Relaxed point defects in Sr2NiNbO6 (I4/m)

Each is one defect in a periodic cell, named by the atoms that it adds and removes. Nearby atoms may have rearranged, and its site needn't be the most stable one. Unless it was free, the lattice is the bulk crystal's, which may come from another functional.

One O vacancy (Nb6Ni6O35Sr12, net moment 8 μB), relaxed in r2SCAN+U:
59
Lattice="8.1768 2.7256 -4.0577 -2.7256 8.1768 -4.0577 2.7256 8.1768 4.0577" pbc="T T T"
Sr 5.462 8.069 -6.088
O 6.8 9.775 -4.639
O 4.08 12.025 -4.55
O 3.87 6.666 -4.079
O 1.242 6.977 -4.078
Ni 2.736 8.173 -4.071
Ni 8.139 8.225 -4.109
O 4.237 9.362 -4.091
O 6.664 12.432 -4.082
Ni 2.756 13.597 -4.088
Ni 8.172 13.627 -4.061
O 4.302 14.843 -4.094
O 7.022 15.139 -4.126
Nb 5.44 5.46 -4.003
O 6.611 6.97 -4.022
O 1.537 9.609 -4.046
Nb -0.036 10.911 -4.017
O 6.996 4.19 -3.926
O -1.278 9.299 -3.878
Nb 5.458 10.892 -3.919
O 0.074 5.371 -2.116
O 5.342 5.52 -2.071
Sr 0.176 8.196 -2.068
O 0.045 10.88 -2.057
O 5.496 10.865 -2.071
O 5.473 16.334 -2.093
Sr 5.287 2.678 -2.031
Sr 2.707 5.442 -2.016
Sr 8.185 5.544 -2.002
O 2.779 8.203 -1.956
O 8.141 8.349 -1.978
Sr 2.65 10.888 -1.986
Sr 8.262 10.958 -1.964
O 2.783 13.542 -1.993
Sr 5.465 13.698 -1.981
Sr 2.727 16.346 -1.984
O 2.64 2.647 -1.93
Sr 5.424 8.114 -1.94
O 8.163 13.594 -1.942
O 3.94 4.179 -0.017
O 1.504 6.731 -0.012
Nb 2.749 8.188 0.016
Nb 8.177 8.187 -0.001
O 1.177 9.462 0.014
O 3.95 9.781 -0.008
O 1.496 12.093 0.019
O 6.919 12.057 0.039
O 4.3 12.402 -0.025
Nb 2.742 13.604 -0.003
O 1.181 14.866 0.015
O 1.199 3.917 0.073
O 4.249 7.013 0.103
O 6.623 9.405 0.071
O 9.461 9.755 0.127
Ni 5.441 10.899 0.056
Sr 2.746 5.457 1.985
O 2.701 8.251 2.015
Sr 2.714 10.918 2.047
Ni 2.731 8.173 3.989
